Relaxed structures from a DFT study of SiHMe3 adsorbed on α-cristobalite SiO2(101) with 2.4 OSiMe3 and 2.4 OH per nm²

They can include metastable forms and reference structures, such as a clean host or a free molecule. Learned potentials proposed many of the starting structures, and made any amorphous part.

A slab (C15H58O64Si37), relaxed in r2SCAN+rVV10 with the first 40 atoms held:
174
Lattice="12.8567 0 0 -2.0524 12.6918 0 0 0 33" pbc="T T F"
H 7.08 2.814 5
H 3.353 5.987 5
H -0.375 9.16 5
H 8.755 12.333 5
H 1.73 0.184 5.474
H 10.859 3.357 5.474
H 7.132 6.53 5.474
H 3.405 9.703 5.474
O 5.86 1.102 6.332
O 2.133 4.275 6.332
O 11.262 7.448 6.332
O 7.535 10.621 6.332
Si 6.589 2.542 6.355
Si 2.862 5.715 6.355
Si -0.866 8.888 6.355
Si 8.264 12.061 6.355
Si 2.254 0.294 6.843
O 9.267 0.518 6.773
Si 11.383 3.467 6.843
O 5.539 3.691 6.773
Si 7.656 6.64 6.843
O 1.812 6.864 6.773
Si 3.929 9.813 6.843
O 10.941 10.037 6.773
O 0 2.816 6.898
O 9.129 5.989 6.898
O 5.402 9.162 6.898
O 1.675 12.335 6.898
Si 5.232 0.017 7.345
O 2.383 1.84 7.29
Si 1.505 3.19 7.345
O 11.512 5.013 7.29
Si 10.634 6.363 7.345
O 7.785 8.186 7.29
Si 6.907 9.536 7.345
O 4.058 11.358 7.29
O 7.806 2.577 7.414
O 4.078 5.75 7.414
O 0.351 8.923 7.414
O 9.48 12.096 7.414
Si 9.103 1.723 7.831
Si 5.377 4.892 7.848
Si 1.648 8.069 7.84
O 10.411 2.67 7.867
O 6.681 5.846 7.866
O 2.957 9.015 7.866
Si 10.777 11.235 7.856
O -0.774 12.189 7.865
O 5.282 0.63 8.837
O 1.536 3.802 8.848
O 10.68 7 8.829
O 6.929 10.149 8.85
O 8.867 1.119 9.302
O 5.188 4.296 9.336
O 1.424 7.489 9.326
O 10.584 10.646 9.349
O 9.569 5.082 10.198
O 2.099 11.418 10.249
Si 4.824 0.196 10.32
O 0.468 1.89 10.276
Si 1.108 3.373 10.347
Si 10.226 6.557 10.312
O 5.836 8.244 10.263
Si 6.487 9.722 10.345
O 11.08 0.565 10.634
Si 9.59 1.167 10.738
O 3.606 6.932 10.7
O 7.358 3.769 10.783
Si 5.849 4.335 10.812
Si 2.111 7.532 10.784
O -0.129 10.105 10.811
Si -1.637 10.679 10.84
O 3.719 1.242 10.854
O 0.001 4.394 10.936
O 9.12 7.587 10.875
O 5.387 10.747 10.944
O 6.087 0.248 11.321
Si 12.53 0.892 11.276
O 9.697 2.682 11.299
O 2.376 3.428 11.344
Si 8.874 4.071 11.258
O 11.493 6.59 11.306
Si 5.079 7.239 11.283
Si 1.374 10.432 11.316
O 5.9 5.851 11.387
O 2.192 9.037 11.38
O 7.744 9.758 11.355
O -1.572 12.194 11.415
O 8.709 0.269 11.733
Si 3.617 2.516 11.843
O 4.964 3.41 11.789
O 1.237 6.611 11.768
O 10.322 9.76 11.817
Si -0.112 5.726 11.852
Si 8.981 8.856 11.876
Si 5.302 12.087 11.852
O 12.408 1.531 12.763
H 12.046 2.419 12.848
O 8.971 4.673 12.76
O 5.036 7.845 12.789
O 1.42 11.067 12.809
H 4.618 8.701 12.924
H 1.078 11.958 12.937
H 8.456 5.457 12.972
O 3.386 1.964 13.335
O -0.319 5.324 13.393
O 8.724 8.318 13.363
O 5.138 11.737 13.412
H 7.623 2.201 13.589
H -0.104 8.402 13.604
H 11.052 8.052 13.92
H 5.962 1.757 13.98
H 6.645 6.066 13.982
H 9.892 0.651 14.207
H 3.8 4.929 14.214
H 6.377 9.848 14.2
C -0.802 7.987 14.338
C 6.988 1.74 14.351
H 0.924 3.553 14.377
Si 7.567 0.008 14.73
H 5.197 3.985 14.725
H 2.13 6.76 14.704
H 10.828 10.786 14.717
H 10.405 12.498 14.668
Si -0.286 6.256 14.78
C 7.279 6.29 14.844
Si 7.96 8.025 14.807
Si 3.16 2.612 14.856
C 4.146 4.19 14.941
H -0.781 12.003 14.94
C 9.411 0.068 14.996
H 0.819 1.905 14.994
H 8.04 5.515 14.952
H 7.826 11.774 15.014
C 1.341 2.856 15.105
C 6.587 9.246 15.083
H 7.042 2.376 15.239
H -0.761 8.636 15.216
C -1.823 11.76 15.17
H 5.662 8.737 15.364
C 1.44 6.386 15.464
H 10.435 5.279 15.559
H 6.629 6.216 15.721
H 1.831 5.446 15.848
H 4.09 4.651 15.93
H 6.859 9.925 15.893
H 3.571 11.763 15.925
H 3.324 0.399 15.959
H 9.636 0.552 15.951
C 11.447 5.358 15.962
H 4.86 1.261 16.061
C 3.779 1.382 16.104
H 1.133 3.239 16.108
H 11.821 4.342 16.106
H 10.002 7.503 16.146
C 9.193 8.228 16.181
H 9.624 9.23 16.162
C 4.614 11.962 16.182
H 1.438 7.109 16.286
H 5.063 11.02 16.492
H 11.394 5.837 16.942
Si 10.755 11.74 17.019
H 4.626 12.638 17.04
H 3.524 1.717 17.113
H 8.679 8.117 17.141
H 12.319 1.467 17.312
H 9.359 11.287 17.299
H -1.075 9.52 17.49
H 1.163 1.127 17.634
H 0.121 10.812 17.608
C 0.147 0.75 17.77
C -0.914 10.543 17.836
H -0.061 0.723 18.842
H -1.027 10.547 18.922

A slab (C15H58O64Si37), relaxed in r2SCAN+rVV10 with the first 40 atoms held:
174
Lattice="12.8567 0 0 -2.0524 12.6918 0 0 0 33" pbc="T T F"
H 7.08 2.814 5
H 3.353 5.987 5
H -0.375 9.16 5
H 8.755 12.333 5
H 1.73 0.184 5.474
H 10.859 3.357 5.474
H 7.132 6.53 5.474
H 3.405 9.703 5.474
O 5.86 1.102 6.332
O 2.133 4.275 6.332
O 11.262 7.448 6.332
O 7.535 10.621 6.332
Si 6.589 2.542 6.355
Si 2.862 5.715 6.355
Si -0.866 8.888 6.355
Si 8.264 12.061 6.355
Si 2.254 0.294 6.843
O 9.267 0.518 6.773
Si 11.383 3.467 6.843
O 5.539 3.691 6.773
Si 7.656 6.64 6.843
O 1.812 6.864 6.773
Si 3.929 9.813 6.843
O 10.941 10.037 6.773
O 0 2.816 6.898
O 9.129 5.989 6.898
O 5.402 9.162 6.898
O 1.675 12.335 6.898
Si 5.232 0.017 7.345
O 2.383 1.84 7.29
Si 1.505 3.19 7.345
O 11.512 5.013 7.29
Si 10.634 6.363 7.345
O 7.785 8.186 7.29
Si 6.907 9.536 7.345
O 4.058 11.358 7.29
O 7.806 2.577 7.414
O 4.078 5.75 7.414
O 0.351 8.923 7.414
O 9.48 12.096 7.414
Si 9.103 1.723 7.831
Si 5.377 4.892 7.848
Si 1.648 8.068 7.841
O 10.411 2.67 7.866
O 6.681 5.845 7.866
O 2.957 9.015 7.866
Si 10.778 11.234 7.856
O -0.774 12.189 7.865
O 5.281 0.631 8.836
O 1.537 3.802 8.847
O 10.679 6.999 8.83
O 6.927 10.149 8.85
O 8.868 1.122 9.302
O 5.184 4.298 9.337
O 1.424 7.491 9.328
O 10.585 10.645 9.349
O 9.573 5.077 10.2
O 2.095 11.418 10.246
Si 4.822 0.195 10.318
O 0.47 1.89 10.276
Si 1.109 3.372 10.345
Si 10.228 6.553 10.314
O 5.836 8.239 10.256
Si 6.485 9.717 10.344
O 11.08 0.572 10.641
Si 9.587 1.167 10.74
O 3.603 6.936 10.705
O 7.355 3.771 10.775
Si 5.845 4.335 10.811
Si 2.108 7.534 10.788
O -0.13 10.105 10.816
Si -1.639 10.679 10.842
O 3.718 1.239 10.856
O 0.001 4.393 10.932
O 9.121 7.58 10.882
O 5.382 10.736 10.948
O 6.085 0.241 11.319
Si 12.532 0.895 11.279
O 9.685 2.68 11.31
O 2.378 3.429 11.341
Si 8.869 4.072 11.259
O 11.495 6.586 11.309
Si 5.079 7.24 11.282
Si 1.372 10.436 11.318
O 5.896 5.85 11.391
O 2.187 9.039 11.386
O 7.741 9.751 11.354
O -1.574 12.194 11.414
O 8.707 0.259 11.726
Si 3.616 2.515 11.844
O 4.965 3.406 11.788
O 1.237 6.61 11.771
O 10.318 9.758 11.816
Si -0.11 5.721 11.853
Si 8.98 8.853 11.876
Si 5.299 12.081 11.851
O 12.418 1.532 12.767
O 8.955 4.682 12.759
O 5.046 7.855 12.785
O 1.421 11.081 12.807
H 12.063 2.421 12.859
H 4.633 8.715 12.914
H 1.145 11.997 12.92
H 8.461 5.484 12.951
O 3.38 1.963 13.334
O -0.316 5.308 13.392
O 8.722 8.323 13.366
O 5.137 11.738 13.413
H 7.628 2.203 13.544
H -0.11 8.378 13.597
H 5.964 1.77 13.935
H 11.041 8.035 13.893
H 6.636 6.083 13.998
H 9.909 0.513 14.104
H 3.719 4.938 14.182
H 6.41 9.89 14.207
C 6.988 1.756 14.31
C -0.819 7.969 14.325
H 0.887 3.504 14.444
H -0.818 11.672 14.581
Si 7.564 0.03 14.717
H 5.152 4.035 14.674
H 10.486 12.501 14.692
Si -0.316 6.237 14.781
H 2.101 6.749 14.78
Si 7.956 8.037 14.81
H 10.566 10.743 14.779
Si 3.16 2.608 14.86
C 4.1 4.216 14.909
C 7.276 6.304 14.856
C 9.408 0.105 14.984
H 0.843 1.835 15.015
H 8.038 5.528 14.951
C 1.337 2.799 15.144
C 6.583 9.26 15.078
C -1.789 11.665 15.085
H 7.04 2.406 15.188
H -0.786 8.623 15.199
H 7.809 11.831 15.211
H 5.644 8.753 15.311
H 10.383 5.268 15.508
C 1.39 6.359 15.513
H 6.634 6.225 15.739
H 9.622 0.776 15.821
H 3.493 0.387 15.886
H 4.052 4.686 15.894
C 11.387 5.337 15.931
H 1.771 5.412 15.889
H 6.828 9.913 15.917
H 3.58 11.804 15.948
C 3.845 1.401 16.092
H 4.933 1.391 16.095
H 11.753 4.316 16.07
H 1.139 3.144 16.162
H 9.992 7.516 16.157
C 9.188 8.247 16.188
H 9.634 9.242 16.161
C 4.627 12 16.186
H 1.362 7.066 16.348
H 5.079 11.059 16.497
H 11.32 5.804 16.916
Si -1.567 11.772 16.939
H 0.42 10.276 17.006
H 4.653 12.683 17.038
H 3.505 1.659 17.098
H 8.671 8.142 17.146
H 1.198 0.35 17.26
H -1.043 9.396 17.46
H 11.135 0.016 17.581
C -0.518 10.349 17.563
H 9.032 10.946 17.631
C 9.653 11.817 17.851
H -0.27 10.478 18.619
H 9.818 11.843 18.93

A slab (C15H58O64Si37), relaxed in r2SCAN+rVV10 with the first 40 atoms held:
174
Lattice="12.8567 0 0 -2.0524 12.6918 0 0 0 33" pbc="T T F"
H 7.08 2.814 5
H 3.353 5.987 5
H -0.375 9.16 5
H 8.755 12.333 5
H 1.73 0.184 5.474
H 10.859 3.357 5.474
H 7.132 6.53 5.474
H 3.405 9.703 5.474
O 5.86 1.102 6.332
O 2.133 4.275 6.332
O 11.262 7.448 6.332
O 7.535 10.621 6.332
Si 6.589 2.542 6.355
Si 2.862 5.715 6.355
Si -0.866 8.888 6.355
Si 8.264 12.061 6.355
Si 2.254 0.294 6.843
O 9.267 0.518 6.773
Si 11.383 3.467 6.843
O 5.539 3.691 6.773
Si 7.656 6.64 6.843
O 1.812 6.864 6.773
Si 3.929 9.813 6.843
O 10.941 10.037 6.773
O 0 2.816 6.898
O 9.129 5.989 6.898
O 5.402 9.162 6.898
O 1.675 12.335 6.898
Si 5.232 0.017 7.345
O 2.383 1.84 7.29
Si 1.505 3.19 7.345
O 11.512 5.013 7.29
Si 10.634 6.363 7.345
O 7.785 8.186 7.29
Si 6.907 9.536 7.345
O 4.058 11.358 7.29
O 7.806 2.577 7.414
O 4.078 5.75 7.414
O 0.351 8.923 7.414
O 9.48 12.096 7.414
Si 9.102 1.72 7.842
Si 1.65 8.069 7.832
Si 10.78 11.24 7.841
O 10.41 2.669 7.867
Si 5.376 4.887 7.857
O 6.68 5.844 7.866
O 2.956 9.018 7.865
O -0.773 12.193 7.865
O 5.279 0.656 8.834
O 1.518 3.82 8.841
O 10.647 6.977 8.84
O 6.953 10.144 8.846
O 8.879 1.121 9.322
O 5.194 4.285 9.347
O 1.432 7.468 9.306
O 10.597 10.639 9.326
O 0.48 1.867 10.222
O 2.221 11.377 10.191
Si 4.889 0.176 10.327
Si 1.116 3.349 10.334
O 9.616 5.045 10.293
Si 10.27 6.523 10.343
O 5.981 8.189 10.294
Si 6.585 9.686 10.351
O 11.097 0.56 10.638
O 3.692 6.939 10.587
Si 2.186 7.49 10.728
O -0.034 10.133 10.695
Si 9.598 1.142 10.766
O 7.364 3.741 10.784
Si 5.847 4.297 10.83
Si -1.55 10.673 10.775
O 3.772 1.155 10.964
O 0.02 4.336 10.999
O 9.179 7.526 10.981
O 5.463 10.674 10.967
Si 12.563 0.872 11.24
Si 1.465 10.398 11.236
O 6.181 0.206 11.291
O 2.409 3.377 11.29
Si 8.862 4.042 11.322
O 11.596 6.59 11.256
Si 5.133 7.213 11.271
O 2.252 8.992 11.333
O 7.881 9.769 11.307
O 9.675 2.643 11.367
O 5.901 5.804 11.423
O -1.518 12.182 11.371
O 1.355 6.53 11.71
O 8.765 0.201 11.769
O 4.969 3.356 11.808
Si -0.037 5.719 11.846
O 10.474 9.714 11.757
Si 3.609 2.481 11.888
Si 9.102 8.87 11.878
Si 5.358 12.018 11.864
O 12.501 1.503 12.733
O 1.511 11.03 12.729
H 12.063 2.353 12.842
O 8.893 4.608 12.84
O 4.997 7.837 12.763
H 4.627 8.721 12.853
H 0.986 11.818 12.898
H 8.591 5.5 13.041
O 3.274 2.042 13.393
O -0.248 5.443 13.413
H 0.321 8.507 13.353
O 8.878 8.476 13.418
O 5.143 11.599 13.4
H 8.36 11.597 13.622
H 7.207 1.903 13.694
H 5.489 1.521 13.803
H 11.508 8.321 13.898
H 10.045 11.163 13.94
H -0.809 12.432 13.884
H 6.119 4.413 14.094
H 0.89 3.565 14.217
C -0.305 8.202 14.194
C 6.433 1.474 14.339
H 2.504 6.756 14.275
C 9.035 11.149 14.357
H 6.143 9.708 14.523
H 5.525 5.983 14.637
Si 0.093 6.455 14.703
Si 2.457 1.714 14.802
Si 8.578 9.392 14.783
Si 4.863 12.438 14.816
C -0.232 12.654 14.784
H 0.544 11.9 14.919
C 5.959 5.038 14.975
H -0.098 8.903 15.008
C 1.034 2.887 15.057
H 8.425 6.193 15.1
C 1.911 6.382 15.113
H 6.527 8.083 15.074
H 2.674 11.329 15.084
H 6.352 2.122 15.212
H 0.104 2.332 15.196
C 6.782 9.136 15.196
H 9.041 11.79 15.24
H 2.266 5.378 15.348
H 9.209 0.491 15.37
H 8.759 3.232 15.354
H 5.214 4.539 15.6
H -0.927 12.546 15.623
C 3.57 11.434 15.699
H 10.82 5.873 15.76
H 1.197 3.494 15.95
Si 7.542 5.316 15.926
H 3.964 10.428 15.873
C 6.385 12.597 15.873
H 2.123 7.021 15.975
H 10.692 9.051 16.049
C 11.862 5.867 16.09
H 4.453 1.206 16.214
C 3.618 1.904 16.245
C 9.635 8.835 16.209
H 6.549 9.426 16.223
H 6.817 11.646 16.18
H 4.019 2.917 16.311
C 8.474 3.734 16.279
H -0.744 4.846 16.385
H 9.53 7.769 16.413
H 3.289 11.851 16.668
H 8.156 0.452 16.778
H 9.386 3.947 16.843
H 7.871 3.043 16.874
H -0.914 6.509 16.97
H 9.317 9.377 17.105
H 3.055 1.712 17.163
H 6.659 7.133 17.394
C 7.185 6.189 17.545
H 8.103 6.401 18.097
H 6.557 5.557 18.179

A slab (C15H58O64Si37), relaxed in r2SCAN+rVV10 with the first 40 atoms held:
174
Lattice="12.8567 0 0 -2.0524 12.6918 0 0 0 33" pbc="T T F"
H 7.08 2.814 5
H 3.353 5.987 5
H -0.375 9.16 5
H 8.755 12.333 5
H 1.73 0.184 5.474
H 10.859 3.357 5.474
H 7.132 6.53 5.474
H 3.405 9.703 5.474
O 5.86 1.102 6.332
O 2.133 4.275 6.332
O 11.262 7.448 6.332
O 7.535 10.621 6.332
Si 6.589 2.542 6.355
Si 2.862 5.715 6.355
Si -0.866 8.888 6.355
Si 8.264 12.061 6.355
Si 2.254 0.294 6.843
O 9.267 0.518 6.773
Si 11.383 3.467 6.843
O 5.539 3.691 6.773
Si 7.656 6.64 6.843
O 1.812 6.864 6.773
Si 3.929 9.813 6.843
O 10.941 10.037 6.773
O 0 2.816 6.898
O 9.129 5.989 6.898
O 5.402 9.162 6.898
O 1.675 12.335 6.898
Si 5.232 0.017 7.345
O 2.383 1.84 7.29
Si 1.505 3.19 7.345
O 11.512 5.013 7.29
Si 10.634 6.363 7.345
O 7.785 8.186 7.29
Si 6.907 9.536 7.345
O 4.058 11.358 7.29
O 7.806 2.577 7.414
O 4.078 5.75 7.414
O 0.351 8.923 7.414
O 9.48 12.096 7.414
Si 9.103 1.722 7.841
Si 1.649 8.069 7.831
Si 10.779 11.237 7.848
O 10.412 2.669 7.866
Si 5.375 4.888 7.856
O 6.681 5.843 7.865
O 2.956 9.016 7.866
O -0.773 12.191 7.866
O 5.277 0.652 8.83
O 1.525 3.803 8.85
O 10.683 6.977 8.836
O 6.939 10.147 8.847
O 8.878 1.145 9.328
O 5.182 4.299 9.349
O 1.413 7.469 9.302
O 10.587 10.644 9.337
O 9.551 5.072 10.247
O 2.119 11.42 10.198
Si 4.826 0.205 10.313
O 0.434 1.892 10.256
Si 1.084 3.37 10.344
Si 10.226 6.54 10.319
O 5.875 8.233 10.278
Si 6.512 9.717 10.345
O 3.626 6.919 10.637
O 11.057 0.59 10.704
Si 2.133 7.513 10.739
Si 9.562 1.187 10.788
O 7.324 3.759 10.815
Si 5.815 4.331 10.842
O -0.099 10.118 10.777
Si -1.609 10.681 10.812
O 3.717 1.231 10.88
O -0.019 4.39 10.948
O 9.121 7.585 10.858
O 5.403 10.737 10.931
O 6.092 0.238 11.309
Si 12.533 0.894 11.282
Si 8.826 4.09 11.319
O 11.489 6.587 11.318
Si 5.077 7.239 11.279
O 2.231 9.025 11.312
O 7.782 9.776 11.341
Si 1.415 10.418 11.259
O 9.64 2.692 11.387
O 2.34 3.404 11.353
O 5.877 5.846 11.415
O -1.56 12.196 11.391
O 1.255 6.603 11.726
O 8.69 0.262 11.771
O 4.917 3.407 11.815
Si 9.018 8.861 11.845
O 10.367 9.751 11.79
Si 3.578 2.503 11.875
Si -0.101 5.734 11.851
Si 5.292 12.064 11.853
O 12.498 1.51 12.784
O 8.874 4.734 12.808
O 4.96 7.874 12.768
O 1.505 11.029 12.758
H 12.083 2.369 12.913
H 8.599 5.651 12.92
H 4.606 8.764 12.86
H 1.01 11.831 12.951
O 8.78 8.309 13.335
O 3.319 1.971 13.365
O -0.264 5.392 13.413
O 5.086 11.65 13.391
H 0.177 8.548 13.55
H 7.346 2.029 13.607
H 5.639 1.686 13.894
H 11.37 8.116 13.941
H -0.826 12.421 13.99
H 2.458 6.857 14.103
H 1.006 3.538 14.203
H 9.125 11.277 14.2
C 6.634 1.618 14.33
C -0.462 8.1 14.315
H 6.288 9.843 14.452
H 6.625 5.272 14.58
H 5.092 6.137 14.685
Si 0.113 6.372 14.718
H 10.555 10.37 14.692
H 9.553 0.397 14.786
Si 2.55 1.682 14.806
H 5.131 4.377 14.78
C -0.188 12.642 14.849
Si 5.084 12.577 14.783
Si 8.56 8.945 14.863
C 9.503 10.551 14.925
H 0.571 11.863 14.949
C 1.957 6.445 14.983
H 6.242 8.174 15.021
C 1.181 2.909 15.075
C 5.654 5.289 15.083
H 6.663 2.269 15.206
H 2.411 5.479 15.205
H -0.409 8.748 15.194
C 6.738 9.136 15.15
H 0.242 2.405 15.312
C 8.841 0.006 15.517
H 2.927 11.603 15.506
H -0.832 12.568 15.731
H 2.172 7.113 15.822
H 1.431 3.563 15.912
H 11.041 5.449 15.949
H 8.884 6.718 15.882
H 9.452 11.015 15.912
C 3.93 11.674 15.93
H 7.17 11.75 15.89
C 9.244 7.729 16.088
H 10.332 7.712 16.084
H 4.298 10.654 16.068
H 4.585 1.157 16.155
C 3.778 1.884 16.188
H 4.22 2.881 16.172
C -0.77 5.649 16.187
H 6.543 9.48 16.169
H 8.812 0.71 16.354
H -0.315 4.709 16.499
Si 5.874 5.398 16.937
H 3.861 12.139 16.916
H 7.847 3.884 17.016
H -0.745 6.332 17.039
H 3.259 1.769 17.144
H 8.913 7.986 17.097
H 6.6 6.662 17.255
H 6.374 3.019 17.468
C 6.908 3.968 17.569
H 3.607 4.598 17.62
H 3.677 6.36 17.579
C 4.237 5.461 17.846
H 7.153 4.098 18.625
H 4.4 5.479 18.926

A slab (C12H48O64Si36), relaxed in r2SCAN+rVV10 with the first 40 atoms held:
160
Lattice="12.8567 0 0 -2.0524 12.6918 0 0 0 29" pbc="T T F"
H 7.08 2.814 5
H 3.353 5.987 5
H -0.375 9.16 5
H 8.755 12.333 5
H 1.73 0.184 5.474
H 10.859 3.357 5.474
H 7.132 6.53 5.474
H 3.405 9.703 5.474
O 5.86 1.102 6.332
O 2.133 4.275 6.332
O 11.262 7.448 6.332
O 7.535 10.621 6.332
Si 6.589 2.542 6.355
Si 2.862 5.715 6.355
Si -0.866 8.888 6.355
Si 8.264 12.061 6.355
Si 2.254 0.294 6.843
O 9.267 0.518 6.773
Si 11.383 3.467 6.843
O 5.539 3.691 6.773
Si 7.656 6.64 6.843
O 1.812 6.864 6.773
Si 3.929 9.813 6.843
O 10.941 10.037 6.773
O 0 2.816 6.898
O 9.129 5.989 6.898
O 5.402 9.162 6.898
O 1.675 12.335 6.898
Si 5.232 0.017 7.345
O 2.383 1.84 7.29
Si 1.505 3.19 7.345
O 11.512 5.013 7.29
Si 10.634 6.363 7.345
O 7.785 8.186 7.29
Si 6.907 9.536 7.345
O 4.058 11.358 7.29
O 7.806 2.577 7.414
O 4.078 5.75 7.414
O 0.351 8.923 7.414
O 9.48 12.096 7.414
Si 9.104 1.722 7.835
Si 5.377 4.891 7.847
Si 1.649 8.069 7.839
O 10.41 2.671 7.866
O 6.681 5.845 7.866
O 2.957 9.016 7.865
Si 10.778 11.235 7.854
O -0.774 12.19 7.865
O 5.282 0.635 8.836
O 10.677 7 8.828
O 6.939 10.15 8.846
O 1.518 3.802 8.851
O 8.883 1.122 9.31
O 5.18 4.295 9.333
O 1.431 7.486 9.323
O 10.588 10.639 9.344
O 9.621 5.062 10.22
O 2.128 11.401 10.232
Si 4.845 0.181 10.321
O 0.494 1.884 10.303
Si 10.257 6.547 10.318
O 5.889 8.217 10.258
Si 6.516 9.704 10.341
Si 1.128 3.369 10.361
O 11.099 0.577 10.651
O 7.38 3.769 10.721
O 3.64 6.937 10.661
Si 9.6 1.158 10.752
Si 5.867 4.32 10.796
Si 2.143 7.524 10.768
O -0.105 10.097 10.783
Si -1.615 10.666 10.826
O 3.737 1.206 10.89
O 9.144 7.558 10.904
O 5.403 10.711 10.943
O 0.029 4.371 11.002
O 6.118 0.225 11.309
Si 12.554 0.88 11.294
O 9.683 2.667 11.336
O 2.427 3.427 11.319
Si 8.877 4.064 11.258
O 11.545 6.597 11.282
Si 5.108 7.223 11.27
O 7.78 9.752 11.339
Si 1.395 10.421 11.299
O 5.912 5.828 11.391
O 2.213 9.027 11.373
O -1.55 12.178 11.406
O 8.732 0.232 11.735
Si 3.647 2.506 11.847
O 5.011 3.373 11.778
O 1.292 6.588 11.757
O 10.354 9.743 11.806
Si 5.322 12.054 11.848
Si -0.076 5.737 11.868
Si 9.008 8.849 11.876
O 12.452 1.482 12.797
O 8.907 4.674 12.759
O 5.046 7.832 12.773
O 1.434 11.061 12.789
H 12.073 2.359 12.91
H 8.459 5.51 12.921
H 4.666 8.707 12.896
H 1.077 11.945 12.917
O 3.398 1.998 13.352
O -0.299 5.428 13.431
O 8.739 8.337 13.368
H 0.041 8.515 13.404
O 5.145 11.679 13.4
H 7.656 2.115 13.633
H 11.212 8.242 13.842
H 5.97 1.714 13.962
H 3.912 4.963 14.167
C -0.62 8.175 14.205
H 9.889 0.312 14.295
C 6.981 1.668 14.369
H 0.954 3.65 14.394
H 6.407 9.866 14.351
H 6.916 6.037 14.461
H 2.299 6.839 14.477
H 5.275 3.977 14.692
Si -0.132 6.461 14.738
Si 5.443 12.611 14.756
Si 3.197 2.679 14.86
C 4.234 4.227 14.908
Si 8.123 8.144 14.893
H 0.848 2.016 15.05
H -0.508 8.885 15.029
C 1.383 2.966 15.127
H 8.54 5.655 15.072
H 5.689 8.465 15.141
C 6.559 9.122 15.134
C 7.266 12.628 15.148
C 7.703 6.349 15.156
H 7.021 2.299 15.262
C 1.64 6.548 15.298
H 7.663 11.648 15.413
H 2.003 5.61 15.712
H 10.604 5.717 15.782
H 3.389 11.758 15.81
H 4.201 4.711 15.887
H 9.685 9.771 15.902
H 3.318 0.476 15.976
H 9.507 0.609 15.989
H 4.854 1.332 16.138
C 3.773 1.457 16.136
H 1.201 3.376 16.124
C 11.654 5.739 16.076
H 1.729 7.313 16.075
H 10.295 8.131 16.124
C 9.393 8.74 16.117
H 6.598 9.646 16.091
C 4.432 11.848 16.117
H 7.288 6.237 16.162
H 11.961 4.711 16.279
H 4.793 10.847 16.354
H 11.735 6.304 17.008
H 4.464 12.444 17.032
H 3.473 1.798 17.13
H 8.966 8.719 17.124
